Relaxed structures from a DFT study of the gas-phase protolysis Co(acac)2 + HCOOH → Co(HCOO)(acac) + Hacac; Hacac: acetylacetone (enol), acac: acetylacetonate

They can include metastable forms and fragments. Learned potentials proposed many of the starting structures.

A free molecule (6 C, 1 Co, 8 H and 4 O atoms, quartet), relaxed in ωB97X-D3(BJ):
19
pbc="F F F"
Co 1.653 0.314 -0.59
C -1.819 2.185 0.872
H -1.347 2.745 1.693
H -2.791 1.797 1.203
H -1.967 2.89 0.04
C -0.88 1.093 0.424
O 0.266 1.495 0.031
C -1.305 -0.248 0.465
H -2.315 -0.441 0.826
C -0.536 -1.363 0.079
C -1.129 -2.746 0.178
H -0.493 -3.359 0.835
H -1.111 -3.213 -0.819
H -2.156 -2.739 0.563
O 0.66 -1.319 -0.365
O 2.889 0.714 -2.193
C 3.851 0.733 -1.371
H 4.878 0.928 -1.736
O 3.654 0.531 -0.137

A free molecule (5 C, 8 H and 2 O atoms, singlet), relaxed in ωB97X-D3(BJ):
15
pbc="F F F"
C -1.595 -0.342 -2.016
H -2.078 -1.236 -2.429
H -0.972 0.134 -2.79
H -2.358 0.391 -1.712
C -0.736 -0.719 -0.831
O -0.631 -1.911 -0.495
C -0.049 0.336 -0.114
H -0.159 1.374 -0.43
C 0.744 0.034 0.963
C 1.494 1.051 1.765
H 1.172 0.999 2.817
H 2.57 0.817 1.739
H 1.331 2.067 1.383
O 0.909 -1.211 1.385
H 0.358 -1.782 0.765

The reactants' complex (11 C, 1 Co, 16 H and 6 O atoms, quartet), relaxed in ωB97X-D3(BJ):
34
pbc="F F F"
Co 0.531 0.359 -0.466
C -0.441 3.433 2.384
H -1.362 3.916 2.737
H 0.035 2.891 3.216
H 0.272 4.202 2.048
C -0.684 2.468 1.247
O 0.344 1.876 0.809
C -2 2.303 0.757
H -2.799 2.865 1.24
C -2.331 1.508 -0.345
C -3.757 1.447 -0.835
H -3.793 1.761 -1.89
H -4.432 2.082 -0.245
H -4.107 0.404 -0.789
O -1.484 0.812 -0.999
C 4.322 -1.294 0.535
H 4.615 -0.536 1.277
H 4.842 -1.048 -0.404
H 4.638 -2.288 0.88
C 2.83 -1.2 0.305
O 2.415 -0.071 -0.097
C 2.028 -2.336 0.543
H 2.534 -3.24 0.884
C 0.632 -2.407 0.372
C -0.075 -3.713 0.665
H -0.834 -3.539 1.443
H 0.611 -4.505 0.993
H -0.607 -4.04 -0.241
O -0.126 -1.462 -0.016
O 0.79 0.17 -2.58
C -0.032 -0.193 -3.416
H 0.299 -0.518 -4.42
O -1.32 -0.243 -3.262
H -1.555 0.136 -2.33
